Relaxed structures: amorphous SiO2/HfO2 with an oxide layer of 75% Ac and 25% Be

Each slab has the added oxide between SiO2 below and HfO2 above. Learned potentials melted, quenched and relaxed it. DFT then relaxed only its middle, for up to 12 steps.

A slab (Ac6Be2Hf24O107Si24), relaxed in r2SCAN:
163
Lattice="10.5 0 0 0 10.5 0 0 0 29" pbc="T T F"
O 6.974 1.133 5.069
O 4.211 0.313 5.249
O 1.548 0.157 5.293
O 9.504 0.503 5.259
O 8.792 3.213 5.258
Si 8.408 1.641 5.657
O 10.424 8.464 5.786
Si 5.689 0.572 5.919
O 9.564 5.928 5.907
Si 2.854 0.858 5.965
O 3.076 2.492 6.04
Si 0.152 10.073 5.952
Si 8.686 4.574 6.204
O 7.142 5.053 6.185
O 6.045 9.573 6.413
Si 9.586 7.378 6.684
O 4.683 4.481 6.802
O 8.088 7.968 6.783
O 5.433 1.809 6.956
Si 4.251 2.934 7.101
Si 5.97 5.375 7.249
O 8.391 1.663 7.292
O 5.741 6.997 7.328
Si 6.633 8.383 7.326
O 2.651 0.529 7.575
O 0.504 2.255 7.63
O 0.215 10.229 7.588
O 9.149 4.119 7.697
Si 9.465 2.589 8.094
Si 1.196 0.878 8.209
O 10.138 7.206 8.217
O 3.826 2.789 8.641
O 6.43 4.784 8.685
O 6.766 9.087 8.768
O 9.396 2.414 9.692
Si 0.204 7.25 9.734
O 0.963 0.786 9.786
O 8.882 10.4 9.928
O 1.146 5.987 10.091
Si 7.374 9.822 10.078
Si 3.512 3.154 10.199
Si 6.036 4.524 10.219
O 0.999 8.537 10.204
Si 9.974 1.005 10.422
O 6.34 0.482 10.528
O 4.423 4.495 10.487
O 2.031 3.263 10.611
O 6.545 3.054 10.67
O 9.382 7.018 10.771
O 6.699 5.693 11.086
O 4.258 1.91 11.324
O 7.434 8.758 11.282
Si 5.986 1.752 11.44
Ac 0.066 4.294 11.484
Ac 2.646 7.574 11.608
O 10.08 1.426 11.918
Si 8.673 7.936 11.912
O 3.067 9.934 12.052
Si 3.353 0.89 12.581
Si 7.153 5.609 12.659
O 9.73 8.873 12.677
O 8.181 4.386 12.795
O 6.404 1.663 12.971
O 7.959 6.984 13.022
O 2.161 1.827 13.074
O 1.319 5.969 13.058
Be 0.517 1.547 13.161
O 5.747 5.643 13.466
O 0.144 3.141 13.685
O 4.393 0.728 13.843
O 3.693 7.367 13.853
O 0.358 0.309 14.161
Si 10.281 9.329 14.151
Si 4.94 6.616 14.53
Si 5.774 1.664 14.583
Si 0.872 6.426 14.553
O 0.889 8.127 14.553
Hf 8.988 3.838 14.717
O 9.89 5.804 14.828
O 4.782 2.943 14.987
O 7.275 2.486 15.121
O 5.82 7.8 15.191
O 9.103 9.31 15.258
Ac 2.011 3.041 15.367
O 7.548 5.058 15.45
Ac 3.652 9.406 15.453
O 4.518 5.56 15.72
O 1.767 5.863 15.808
O 5.725 0.592 15.923
Hf 6.015 4.104 16.144
Ac 8.07 7.295 16.061
O 9.971 3.025 16.189
O 2.024 0.791 16.329
Ac 9.17 0.843 16.751
Be 4.553 6.081 17.337
O 6.133 5.796 17.541
O 3.704 7.452 17.633
O 6.325 2.91 17.694
O 0.389 7.58 17.722
O 3.868 10.071 17.81
Hf 1.89 6.259 17.864
Hf 5.45 0.9 18.035
O 3.779 2.211 18.007
O 3.621 4.979 18.143
O 0.4 1.723 18.246
O 7.268 8.068 18.215
Hf 2.22 0.9 18.3
O 7.402 0.711 18.489
O 0.893 4.72 18.538
O 9.475 9.862 18.957
O 8.366 4.691 19.087
Hf 7.003 6.207 19.303
Hf 3.871 8.606 19.374
O 1.947 9.741 19.427
Hf 7.261 3.098 19.511
Hf 0.213 3.209 19.515
Hf 4.036 3.588 19.525
Hf 0.247 8.465 19.479
Hf 7.561 9.399 19.588
O 5.536 9.883 19.551
O 5.79 4.593 19.878
O 2.082 7.219 19.871
O 5.435 2.058 19.985
O 2.109 2.427 19.981
O 5.412 7.297 20.049
O 9.001 2.225 20.07
O 8.905 7.457 20.059
O 0.268 3.366 21.646
O 3.76 3.366 21.643
O 7.272 3.364 21.646
O 0.267 8.614 21.639
O 3.764 8.613 21.638
O 7.272 8.614 21.64
O 0.265 0.838 21.841
O 3.763 0.837 21.838
O 7.268 0.836 21.836
O 0.264 6.085 21.839
O 3.766 6.086 21.839
O 7.265 6.084 21.835
Hf 2.014 1.953 22.13
Hf 5.515 1.95 22.122
Hf 9.017 1.954 22.128
Hf 2.014 7.2 22.121
Hf 5.516 7.201 22.123
Hf 9.015 7.202 22.121
Hf 0.264 4.615 23.232
Hf 3.764 4.614 23.23
Hf 7.265 4.617 23.229
Hf 0.265 9.862 23.227
Hf 3.764 9.861 23.225
Hf 7.267 9.865 23.225
O 5.516 0.51 23.648
O 2.017 3.318 23.606
O 5.512 3.319 23.594
O 9.02 3.32 23.605
O 2.017 8.565 23.595
O 5.516 8.569 23.594
O 9.018 8.568 23.596
O 2.014 0.508 23.656
O 9.015 0.512 23.655
O 2.014 5.762 23.653
O 5.516 5.762 23.656
O 9.011 5.763 23.653

A slab (Ac6Be2Hf24O107Si24), relaxed in r2SCAN:
163
Lattice="10.5 0 0 0 10.5 0 0 0 29" pbc="T T F"
O 3.003 5.303 5.013
O 2.218 7.992 5.047
O 0.328 6.162 5.247
O 0.389 10.054 5.284
O 3.007 0.001 5.576
O 3.948 2.685 5.567
Si 1.937 6.441 5.551
O 8.006 0.011 5.705
O 5.602 4.932 5.793
O 9.13 8.247 5.773
Si 1.809 9.397 5.809
Si 4.059 4.326 5.859
O 8.254 5.712 6.011
Si 9.542 6.713 6.125
Si 9.46 9.825 6.067
Si 3.913 1.186 6.286
O 5.473 0.71 6.442
Si 6.841 5.403 6.791
Si 6.946 0.243 6.948
O 2.064 6.485 7.177
O 3.537 4.511 7.34
O 1.465 8.93 7.372
O 6.519 6.773 7.614
O 9.767 10.467 7.558
O 3.166 1.264 7.731
O 10.076 6.903 7.651
O 7.048 4.171 7.846
O 6.835 9.361 7.818
O 7.665 1.368 7.899
Si 1.074 7.456 8.012
Si 9.141 1.09 8.574
Si 6.793 7.977 8.673
O 5.468 2.223 8.795
O 10.055 2.446 8.809
O 1.358 4.212 8.881
Si 2.963 4.535 8.869
Si 3.946 1.744 9.142
Si 6.556 3.374 9.179
O 1.234 7.532 9.582
O 3.376 3.144 9.721
Si 0.664 3.046 9.755
O 3.454 5.701 9.795
O 9.336 0.322 10.003
O 7.808 3 10.118
O 1.299 1.591 10.246
O 6.877 7.963 10.19
O 3.968 0.578 10.273
O 6.019 4.433 10.357
O 8.527 5.552 10.835
Si 0.202 0.558 10.899
O 0.086 3.656 11.137
Si 1.392 8.118 11.072
O 0.932 9.664 11.088
Si 7.568 4.344 11.246
O 2.799 7.864 11.761
Si 4.201 0.401 11.881
Ac 4.164 5.026 11.99
O 0.275 7.406 12.029
O 10.145 1.276 12.257
Ac 8.112 7.309 12.33
O 5.147 1.644 12.367
Si 9.871 2.883 12.376
O 4.881 9.544 12.386
O 8.279 3.225 12.473
O 6.863 5.105 12.667
O 2.816 0.502 12.806
O 1.717 5.463 13.116
O 2.693 3.107 13.265
Be 1.476 4.012 13.395
Si 0.755 6.711 13.476
O 4.759 6.793 13.618
Hf 3.703 8.393 13.563
O 0.079 3.471 13.681
Be 7.411 3.839 13.744
Si 2.613 1.646 14.016
Si 5.472 1.835 13.965
O 5.852 3.364 14.107
O 9.787 6.572 14.11
O 1.737 7.715 14.343
O 6.535 0.767 14.519
O 7.828 8.901 14.517
O 4.092 1.524 14.816
O 1.453 1.466 15.054
O 8.086 3.956 15.11
Si 7.397 10.186 15.386
O 3.737 8.907 15.513
Ac 6.085 5.54 15.589
Ac 9.921 2.728 15.966
O 8.658 0.489 16.086
Ac 9.523 7.862 16.249
Hf 2.433 7.478 16.444
O 1.018 6.032 16.476
O 4.11 6.28 16.71
O 6.653 9.789 16.8
O 7.728 6.471 16.913
O 1.129 9.045 17.091
Ac 4.343 0.271 17.182
O 9.673 4.096 18.124
O 6.083 4.804 18.11
Hf 7.973 0.381 18.207
O 9.839 1.314 18.249
O 2.397 1.498 18.168
O 6.278 1.595 18.157
O 2.642 4.215 18.303
O 9.804 6.645 18.391
O 2.427 6.826 18.409
Hf 0.909 5.327 18.558
Hf 8.017 5.385 18.619
Hf 1.128 10.488 18.608
Hf 4.22 5.449 18.653
O 8.808 9.168 18.682
O 3.101 9.519 18.845
Hf 2.681 2.666 19.833
Hf 6.061 2.621 19.896
Hf 9.686 2.661 19.871
O 7.869 3.712 19.898
O 0.861 3.806 20.02
O 4.453 3.849 19.961
Hf 9.642 7.854 19.952
Hf 2.588 7.992 19.994
O 0.8 9.089 20.016
O 7.946 1.16 20.19
O 4.211 6.67 20.239
O 0.933 1.276 20.332
O 4.388 1.373 20.306
O 0.896 6.543 20.346
O 8.039 6.542 20.255
O 2.643 2.461 22.001
O 6.14 2.462 21.997
O 9.642 2.463 21.998
O 2.644 7.709 21.984
O 6.147 7.712 21.983
O 9.65 7.71 21.982
O 2.647 5.18 22.184
O 6.145 5.183 22.176
O 9.646 5.182 22.182
O 2.645 10.434 22.188
O 6.144 10.436 22.192
O 9.647 10.436 22.186
Hf 0.895 1.05 22.48
Hf 4.394 1.051 22.484
Hf 7.896 1.051 22.481
Hf 0.897 6.297 22.464
Hf 4.396 6.298 22.463
Hf 7.896 6.3 22.462
Hf 2.646 3.715 23.582
Hf 6.145 3.718 23.578
Hf 9.644 3.716 23.58
Hf 2.645 8.958 23.572
Hf 6.146 8.96 23.574
Hf 9.647 8.959 23.57
O 0.895 7.661 23.94
O 4.399 7.666 23.935
O 7.898 7.667 23.935
O 0.891 2.416 23.955
O 4.397 2.42 23.958
O 7.893 2.421 23.953
O 0.896 4.859 23.998
O 4.397 4.864 23.998
O 7.892 4.865 23.996
O 0.895 10.103 24.002
O 4.392 10.107 24.007
O 7.898 10.107 24.002

A slab (Ac6Be2Hf24O107Si24), relaxed in r2SCAN:
163
Lattice="10.5 0 0 0 10.5 0 0 0 29" pbc="T T F"
O 7.656 1.917 5.33
O 2.867 2.865 5.294
O 5.545 3.432 5.261
O 0.218 3.483 5.256
O 0.972 0.906 5.393
O 0.403 8.743 5.45
O 8.999 10.304 5.449
O 10.279 6.094 5.567
O 8.203 4.44 5.665
Si 1.363 2.436 5.783
Si 7.058 3.302 5.878
Si 9.795 4.607 6.017
O 2.228 7.192 5.979
Si 0.024 10.211 5.971
Si 4.264 2.882 6.14
Si 7.805 0.562 6.194
Si 0.621 7.326 6.19
O 6.435 10.212 6.19
O 4.045 9.175 6.44
O 4.459 1.349 6.669
Si 3.308 7.849 6.988
Si 5.028 10.358 6.973
O 4.31 6.599 7.278
O 1.403 2.57 7.405
O 6.815 3.069 7.449
O 4.238 3.925 7.398
O 10.083 4.404 7.628
O 0.079 10.281 7.608
O 8.265 0.832 7.74
O 2.075 5.135 7.81
O 0.199 7.421 7.774
Si 3.682 5.298 8.031
Si 1.043 3.939 8.204
O 2.537 8.238 8.377
O 5.268 10.115 8.552
Si 9.358 0.05 8.661
Si 7.079 3.399 8.995
Si 1.092 7.967 8.963
O 8.552 9.154 9.02
O 7.268 5.02 9.197
O 3.899 5.579 9.602
O 8.454 2.819 9.691
O 5.742 2.891 9.685
O 0.697 3.573 9.726
O 10.135 0.68 9.88
Si 5.112 9.908 10.169
Si 7.875 8.64 10.389
O 3.277 1.856 10.477
Si 9.775 3.341 10.505
O 0.783 8.11 10.467
O 6.238 8.706 10.456
Si 7.887 5.509 10.607
O 8.178 7.073 10.615
O 3.762 9.249 10.732
Si 4.793 2.186 10.8
O 5.561 0.728 10.994
O 9.328 4.866 10.971
Ac 1.555 0.43 11.36
Ac 4.346 6.909 11.514
O 8.521 9.462 11.567
O 10.173 2.535 11.838
O 6.82 5.115 11.764
O 4.957 3.224 12.064
Si 6.103 4.062 12.838
O 1.07 4.577 12.914
Ac 0.306 6.855 13.025
Si 0.568 3.078 13.148
O 2.706 7.36 13.118
Si 8.594 9.635 13.186
O 1.628 1.869 13.336
O 10.167 9.997 13.421
O 7.529 0.343 13.477
O 7.178 3.037 13.5
O 5.466 5.139 13.846
O 8.236 8.217 13.873
Si 6.898 1.604 14.281
O 5.248 1.613 14.381
O 10.093 2.937 14.452
Be 2.888 7.962 14.588
O 3.077 10.394 14.78
O 9.764 5.999 15.083
O 1.37 8.061 15.217
Ac 0.778 0.365 15.402
Si 4.292 0.739 15.402
O 4.175 7.57 15.393
Ac 7.368 6.565 15.597
O 7.551 1.501 15.745
Ac 3.773 4.956 15.667
O 1.449 5.146 15.917
O 5.344 10.187 16.05
Hf 10.212 4.009 16.107
Be 4.851 8.633 16.389
O 3.696 1.791 16.573
Hf 0.49 6.873 16.556
O 8.483 4.527 16.921
O 0.268 2.281 17.044
O 6.423 8.378 17.002
O 9.222 9.794 16.96
Hf 7.308 0.057 17.11
O 5.593 5.21 17.075
O 9.089 7.132 17.351
O 4.028 8.611 17.837
O 0.266 5.23 18.037
O 5.837 1.198 18.213
O 1.021 8.152 18.181
O 1.994 0.291 18.386
O 3.187 5.111 18.407
O 8.468 1.47 18.47
Hf 3.705 1.561 18.591
Hf 9.402 8.699 18.729
Hf 8.687 5.339 18.76
Hf 0.099 1.656 18.934
Hf 5.281 5.117 18.993
O 6.931 6.543 19.001
Hf 5.902 8.257 18.98
O 7.505 9.485 19.049
Hf 2.608 9.025 19.072
O 2.004 2.732 19.154
O 7.153 4.008 19.24
Hf 1.575 4.622 19.373
Hf 6.958 2.107 19.51
O 4.699 3.155 19.628
O 9.936 3.482 19.697
O 10.112 10.335 19.714
O 4.177 10.356 19.731
O 4.486 6.929 19.758
O 9.587 6.901 19.783
O 0.656 1.618 21.32
O 5.905 1.617 21.318
O 0.658 5.119 21.321
O 5.907 5.119 21.321
O 0.657 8.618 21.32
O 5.907 8.617 21.321
O 3.378 1.616 21.515
O 8.629 1.615 21.514
O 3.378 5.114 21.515
O 8.629 5.115 21.516
O 3.379 8.613 21.516
O 8.628 8.615 21.516
Hf 4.492 3.364 21.803
Hf 9.744 3.364 21.804
Hf 4.493 6.865 21.805
Hf 9.743 6.866 21.804
Hf 4.492 10.365 21.803
Hf 9.742 10.365 21.803
Hf 1.906 1.614 22.904
Hf 7.156 1.613 22.904
Hf 1.907 5.113 22.906
Hf 7.157 5.113 22.905
Hf 1.907 8.612 22.905
Hf 7.157 8.613 22.904
O 0.61 3.367 23.278
O 3.052 3.363 23.329
O 5.861 3.367 23.276
O 8.303 3.363 23.328
O 0.61 6.869 23.28
O 3.051 6.861 23.328
O 5.86 6.868 23.279
O 8.301 6.863 23.328
O 0.611 10.367 23.277
O 3.052 10.363 23.326
O 5.86 10.369 23.276
O 8.302 10.363 23.326

A slab (Ac6Be2Hf24O107Si24), relaxed in r2SCAN:
163
Lattice="10.5 0 0 0 10.5 0 0 0 29" pbc="T T F"
O 1.528 5.65 5.135
O 10.086 7.745 5.234
O 2.357 2.89 5.337
O 7.409 8.107 5.323
O 4.692 8.739 5.276
O 2.846 0.21 5.384
O 0.362 1.265 5.41
O 3.949 4.829 5.76
Si 0.961 7.053 5.817
O 2.122 8.178 5.755
O 8.904 10.155 5.804
Si 1.901 1.433 5.898
Si 2.369 4.428 5.89
O 8.444 2.309 6.036
O 6.804 4.389 6.049
Si 8.849 8.543 5.956
Si 3.306 9.261 5.982
Si 5.981 8.136 6.086
Si 9.491 1.085 6.256
Si 5.364 5.053 6.53
O 5.612 6.641 6.57
Si 8.04 3.655 6.859
O 9.398 4.539 7.111
O 1.598 4.3 7.346
O 0.579 6.617 7.334
O 6.166 9.104 7.394
O 1.927 1.31 7.531
O 8.875 8.168 7.53
O 3.611 9.394 7.582
O 9.86 1.13 7.843
Si 0.256 5.11 7.849
O 5.057 4.369 7.961
O 7.438 3.297 8.336
Si 4.966 9.235 8.473
Si 0.757 1.27 8.648
Si 6.128 3.845 9.069
O 5.095 0.163 9.232
Si 8.792 8.252 9.15
O 0.314 4.979 9.456
O 0.667 2.506 9.638
O 4.708 8.102 9.61
O 0.849 10.492 9.619
O 10.089 7.45 9.656
O 7.508 7.478 9.812
O 8.864 9.717 9.845
O 5.644 2.614 9.929
O 6.53 5.085 9.992
O 2.143 7.713 10.04
Si 5.157 1.184 10.459
Si 0.888 3.836 10.463
Si 10.157 10.252 10.723
Si 7.242 6.241 10.824
Si 0.723 7.652 10.767
Si 3.565 7.954 10.786
O 2.436 3.926 10.907
O 3.791 1.645 11.222
O 8.632 5.774 11.473
O 6.139 0.535 11.565
O 3.783 6.569 11.627
O 0.278 8.984 11.604
O 9.915 0.875 11.793
O 3.437 9.179 11.777
Si 3.46 3.096 11.884
O 0.028 3.987 11.856
O 0.703 6.449 11.854
O 4.71 4.155 12.094
O 6.293 6.442 12.138
Si 9.967 5.468 12.268
Si 4.859 5.734 12.476
Si 6.118 0.313 13.152
Be 3.581 9.652 13.202
O 2.788 2.827 13.316
O 5.17 9.568 13.639
O 7.635 0.25 13.756
O 9.906 5.593 13.862
Ac 0.075 0.172 13.959
O 5.567 1.593 14.013
O 4.566 5.873 14.075
O 2.579 10.241 14.214
Ac 1.912 4.812 14.38
O 9.6 8.692 14.664
O 1.531 7.109 15.23
Hf 7.295 1.539 15.304
Be 4.726 5.089 15.436
Hf 9.816 6.996 15.412
Ac 3.533 1.577 15.507
Ac 5.878 8.171 15.633
O 1.278 2.748 15.723
O 6.679 3.378 15.719
O 9.214 1.583 15.8
O 3.674 4.115 15.923
O 7.879 6.825 15.94
O 9.323 4.492 16.235
O 6.509 0.081 16.39
O 5.504 5.854 16.521
Hf 7.413 4.96 16.63
Hf 1.987 8.19 16.826
Hf 10.292 2.898 16.915
O 3.922 8.733 17.053
O 1.089 10.022 17.226
O 0.009 7.34 17.305
O 4.512 1.202 17.922
O 2.535 6.644 18.067
O 0.291 4.516 18.328
Hf 6.253 0.259 18.366
O 7.051 4.503 18.486
Ac 4.185 4.794 18.493
O 7.555 1.628 18.733
O 0.087 1.827 18.72
O 6.622 8.726 18.684
Hf 0.569 6.545 19.069
Hf 0.513 10.28 19.087
O 2.505 3.012 19.253
O 1.358 8.431 19.409
Hf 3.787 1.659 19.744
O 9.095 6.744 19.738
Ac 3.971 8.218 19.665
Hf 7.281 3.187 19.91
O 5.254 3.034 20.035
Hf 0.575 3.472 19.96
O 9.121 9.765 19.984
Hf 7.9 8.187 20.091
O 5.293 0.098 20.214
O 2.145 0.371 20.171
O 5.326 6.176 20.176
O 1.733 5.333 20.286
O 9.108 3.741 20.419
O 0.245 1.753 21.839
O 3.746 1.752 21.841
O 7.248 1.755 21.841
O 0.248 7.002 21.839
O 3.747 7.002 21.836
O 7.247 7.004 21.838
O 0.251 4.476 22.035
O 3.749 4.475 22.036
O 7.249 4.477 22.034
O 0.253 9.727 22.037
O 3.749 9.726 22.037
O 7.249 9.727 22.035
Hf 2.002 0.341 22.326
Hf 5.499 0.341 22.326
Hf 9.001 0.341 22.324
Hf 2 5.59 22.323
Hf 5.499 5.591 22.322
Hf 9 5.591 22.321
Hf 0.25 3.004 23.424
Hf 3.749 3.005 23.425
Hf 7.25 3.005 23.424
Hf 0.25 8.254 23.423
Hf 3.749 8.253 23.423
Hf 7.248 8.255 23.423
O 1.997 1.713 23.796
O 5.499 1.712 23.796
O 9 1.708 23.796
O 5.5 4.153 23.85
O 9 4.15 23.846
O 2.001 6.962 23.793
O 5.498 6.961 23.793
O 8.998 6.959 23.793
O 9 9.399 23.847
O 2 4.154 23.853
O 2 9.402 23.855
O 5.499 9.402 23.851

A slab (Ac6Be2Hf24O107Si24), relaxed in r2SCAN:
163
Lattice="10.5 0 0 0 10.5 0 0 0 29" pbc="T T F"
O 2.196 9.582 5.074
O 3.457 1.497 5.214
O 4.907 9.695 5.233
O 2.229 6.995 5.359
O 3.56 4.339 5.457
O 10.252 8.343 5.59
Si 3.481 10.419 5.645
Si 1.383 8.343 5.793
O 7.583 8.795 5.844
Si 3.714 2.834 6.143
Si 2.72 5.62 6.123
Si 6.082 9.27 6.309
O 9.355 0.16 6.429
O 10.402 2.577 6.354
O 1.267 4.969 6.444
Si 9.071 9.065 6.5
O 5.261 2.635 6.664
O 6.335 0.138 7.125
Si 0.986 3.529 7.118
Si 9.438 1.567 7.21
O 2.467 2.821 7.24
O 5.471 8.047 7.173
O 3.37 10.364 7.285
O 7.912 2.169 7.363
O 3.667 6.087 7.37
O 1.453 8.596 7.399
Si 6.341 1.71 7.48
O 9.073 8.654 8.089
Si 4.519 7.212 8.182
Si 2.511 9.425 8.303
O 0.241 3.894 8.491
O 10.253 1.353 8.604
O 9.43 6.233 8.83
O 3.45 8.221 8.893
O 6.116 1.892 9.086
O 5.262 6.324 9.3
Si 9.064 7.68 9.338
O 1.712 10.289 9.413
Si 10.171 4.953 9.601
O 4.299 3.641 9.71
Si 0.473 0.737 9.905
O 7.547 7.81 9.915
Si 5.646 2.864 10.25
Si 4.769 5.123 10.241
O 1.025 5.409 10.435
O 10.103 7.998 10.549
O 9.004 4.407 10.554
O 6.289 4.416 10.652
O 0.974 1.982 10.78
O 9.949 10.483 10.934
Be 7.761 5 11.16
O 3.644 5.599 11.267
Si 7.22 7.726 11.494
O 2.996 8.255 11.585
O 5.772 2.186 11.675
Si 2.075 5.237 11.658
Si 9.834 9.081 11.734
O 4.477 10.497 11.691
O 5.72 8.158 11.836
O 7.523 6.247 12.06
Si 4.319 8.942 12.144
O 2.143 3.712 12.165
O 8.288 8.763 12.233
Si 1.061 2.519 12.295
Si 5.218 1.05 12.686
O 10.217 3.045 13
O 1.659 6.102 12.964
O 0.3 8.94 13.026
O 1.696 1.397 13.279
Hf 2.081 7.996 13.433
O 6.303 0.277 13.565
O 4.225 1.789 13.735
O 3.973 8.891 13.746
O 7.917 2.248 14.079
Be 7.618 0.733 14.294
Si 9.35 2.903 14.41
Si 2.75 1.86 14.454
Ac 7.916 7.712 14.83
O 9.073 4.442 14.931
O 8.396 10.06 14.937
O 2.506 3.277 15.162
O 1.97 7.621 15.314
O 2.661 0.647 15.54
O 10.138 2.062 15.531
Ac 0.855 5.27 15.633
Ac 0.215 10.094 15.763
Ac 4.993 10.098 15.815
Ac 6.644 4.046 15.873
O 9.772 7.377 16.108
O 6.041 7.891 16.098
O 6.157 1.882 16.232
O 7.462 5.939 17.54
Ac 2.651 2.241 17.687
O 0.566 0.836 17.804
O 0.562 3.631 17.844
O 4.594 0.795 17.933
O 7.875 3.385 17.905
O 4.818 3.602 17.875
O 1.013 6.184 17.871
O 4.297 6.216 17.9
O 4.239 8.748 17.921
O 7.96 0.847 18.003
O 7.949 8.545 17.999
O 0.873 8.733 17.952
Hf 6.072 7.363 18.126
Hf 9.684 7.437 18.18
Hf 6.209 1.986 18.348
Hf 9.565 2.131 18.349
Hf 2.65 7.407 18.345
Hf 7.797 4.786 19.44
Hf 0.888 4.782 19.505
Hf 4.398 4.804 19.488
O 9.546 5.904 19.5
Hf 4.353 10.038 19.533
Hf 7.903 9.967 19.52
Hf 0.862 10.098 19.528
O 2.594 0.609 19.586
O 6.131 5.933 19.698
O 6.171 0.602 19.849
O 2.626 5.976 19.773
O 9.636 0.706 19.856
O 2.615 3.495 19.853
O 6.095 8.599 19.851
O 9.671 8.635 19.923
O 6.193 3.372 19.979
O 9.607 3.398 19.962
O 2.617 8.615 19.962
O 0.879 4.532 21.625
O 4.378 4.531 21.626
O 7.88 4.533 21.625
O 0.879 9.78 21.607
O 4.375 9.779 21.606
O 7.878 9.78 21.608
O 0.88 2.009 21.816
O 4.383 2.006 21.815
O 7.882 2.009 21.817
O 0.879 7.254 21.808
O 4.38 7.255 21.809
O 7.88 7.254 21.808
Hf 2.632 3.123 22.111
Hf 6.131 3.123 22.112
Hf 9.63 3.125 22.111
Hf 2.63 8.371 22.091
Hf 6.13 8.371 22.091
Hf 9.63 8.37 22.091
Hf 0.881 0.534 23.194
Hf 4.381 0.533 23.194
Hf 7.882 0.534 23.196
Hf 0.879 5.79 23.204
Hf 4.379 5.791 23.205
Hf 7.879 5.791 23.206
O 2.631 1.684 23.631
O 6.133 1.683 23.633
O 9.631 1.683 23.633
O 2.628 4.499 23.58
O 6.13 4.499 23.58
O 9.628 4.499 23.58
O 2.629 6.94 23.625
O 6.129 6.941 23.627
O 9.629 6.94 23.626
O 2.631 9.746 23.559
O 6.128 9.745 23.558
O 9.633 9.743 23.559

A slab (Ac6Be2Hf24O107Si24), relaxed in r2SCAN:
163
Lattice="10.5 0 0 0 10.5 0 0 0 29" pbc="T T F"
O 2.8 1.732 5.071
O 3.78 4.45 5.164
O 2.109 9.531 5.304
O 5.702 6.305 5.419
O 2.849 6.98 5.496
Si 4.111 5.93 5.815
Si 3.501 2.99 5.853
O 8.087 7.658 5.89
Si 2.239 0.499 6.002
Si 1.842 8.138 6.145
O 0.204 7.961 6.202
O 4.866 2.257 6.344
O 8.111 5.045 6.292
Si 7.133 6.383 6.292
O 0.777 1.049 6.429
O 9.102 10.183 6.407
O 8.94 2.442 6.717
Si 9.228 8.556 6.659
Si 9.775 1.052 7.016
O 2.535 3.349 7.118
O 3.264 0.193 7.283
Si 8.142 3.76 7.317
O 4.159 5.885 7.439
O 6.579 3.515 7.595
O 2.259 8.384 7.714
Si 5.511 2.351 7.818
O 6.653 6.576 7.834
O 4.837 8.443 7.848
O 8.918 8.432 8.25
Si 3.508 9.333 8.177
Si 5.133 6.892 8.282
O 6.283 1.079 8.464
O 9.939 0.973 8.636
Si 2.794 3.078 8.687
O 8.663 4.085 8.828
O 4.367 2.756 8.887
O 1.929 1.705 9.128
Si 0.644 0.911 9.67
O 2.355 4.211 9.742
Si 9.28 9.144 9.704
O 3.552 9.659 9.738
O 5.018 6.588 9.854
O 0.37 9.786 9.948
Si 6.846 0.835 9.977
O 8.027 10.187 10.022
Si 8.034 3.779 10.307
O 7.426 2.282 10.411
O 6.942 4.909 10.703
O 5.549 0.523 10.896
O 9.43 8.061 10.908
Si 6.092 6.257 11.018
O 0.146 1.541 11.056
Si 4.179 10.138 11.172
O 7.034 7.525 11.279
O 9.19 3.804 11.432
Si 2.565 4.179 11.388
O 3.754 3.29 11.917
O 2.717 5.747 11.892
O 2.998 0.308 12.02
Si 10.338 2.835 12.038
O 4.816 8.905 12.021
O 1.175 3.701 12.087
Si 8.382 7.82 12.18
O 5.288 5.937 12.408
Ac 0.52 10.032 12.853
Si 3.772 6.03 13.075
O 8.609 9.179 13.064
O 8.594 6.589 13.178
O 9.983 2.047 13.375
Si 4.853 8.613 13.627
O 3.581 7.519 13.743
Ac 4.093 1.89 13.916
O 6.205 7.961 14.185
O 3.785 5.019 14.313
Ac 7.005 5.202 14.333
O 6.41 2.83 14.401
O 4.339 9.84 14.525
O 0.472 7.921 14.618
O 0.976 5.09 14.717
Be 2.431 4.468 14.838
O 1.399 0.266 14.855
O 2.531 3.038 15.299
Si 0.436 6.47 15.364
Ac 8.183 8.547 15.454
Ac 0.298 2.427 15.655
O 9.433 6.329 16.05
Ac 2.508 8.964 15.956
O 8.508 0.632 16.081
Hf 7.185 2.168 16.078
O 8.495 3.728 16.131
O 5.328 1.262 16.354
O 6.645 6.183 16.485
O 1.542 6.668 16.597
O 4.167 7.551 17.635
Hf 8.66 5.242 17.701
O 0.185 4.154 17.834
O 10.243 9.223 17.764
O 0.015 1.467 17.947
O 6.77 4.109 17.939
O 7.012 9.455 17.874
Hf 5.42 0.392 18.093
O 7.216 1.511 18.132
O 3.568 4.787 18.118
Hf 5.466 5.888 18.128
O 3.42 10.192 18.167
Hf 8.943 0.306 18.252
Hf 1.574 5.622 18.318
O 10.183 6.498 18.776
O 7.508 6.605 18.771
Be 2.337 0.406 19.105
O 5.069 1.935 19.328
O 2.13 1.899 19.368
Hf 3.692 8.374 19.41
Hf 0.087 2.837 19.456
O 2.006 7.241 19.454
Hf 0.166 8.296 19.451
Hf 7.078 2.981 19.561
Hf 3.615 3.33 19.555
Hf 6.976 8.305 19.571
O 8.797 4.219 19.72
O 5.273 7.125 19.807
O 8.908 1.675 19.868
O 8.823 9.36 19.942
O 1.747 4.355 20.01
O 5.388 4.394 20.038
O 1.768 9.735 19.967
O 5.365 9.677 19.953
O 0.078 3.205 21.644
O 3.578 3.204 21.64
O 7.078 3.203 21.642
O 0.077 8.454 21.64
O 3.579 8.452 21.641
O 7.078 8.453 21.642
O 0.078 0.481 21.838
O 3.579 0.48 21.837
O 7.079 0.481 21.839
O 0.08 5.732 21.835
O 3.579 5.731 21.839
O 7.08 5.73 21.838
Hf 1.828 4.618 22.126
Hf 5.328 4.618 22.126
Hf 8.829 4.617 22.126
Hf 1.827 9.868 22.123
Hf 5.329 9.867 22.125
Hf 8.827 9.869 22.125
Hf 0.079 1.954 23.226
Hf 3.579 1.954 23.224
Hf 7.078 1.955 23.226
Hf 0.079 7.203 23.224
Hf 3.579 7.204 23.226
Hf 7.08 7.203 23.225
O 1.828 0.807 23.649
O 5.328 0.808 23.65
O 1.831 3.248 23.598
O 5.324 3.248 23.599
O 8.825 3.25 23.6
O 1.827 8.498 23.596
O 5.328 8.498 23.599
O 8.827 8.498 23.598
O 8.829 0.809 23.651
O 1.827 6.058 23.651
O 5.329 6.058 23.65
O 8.831 6.057 23.651
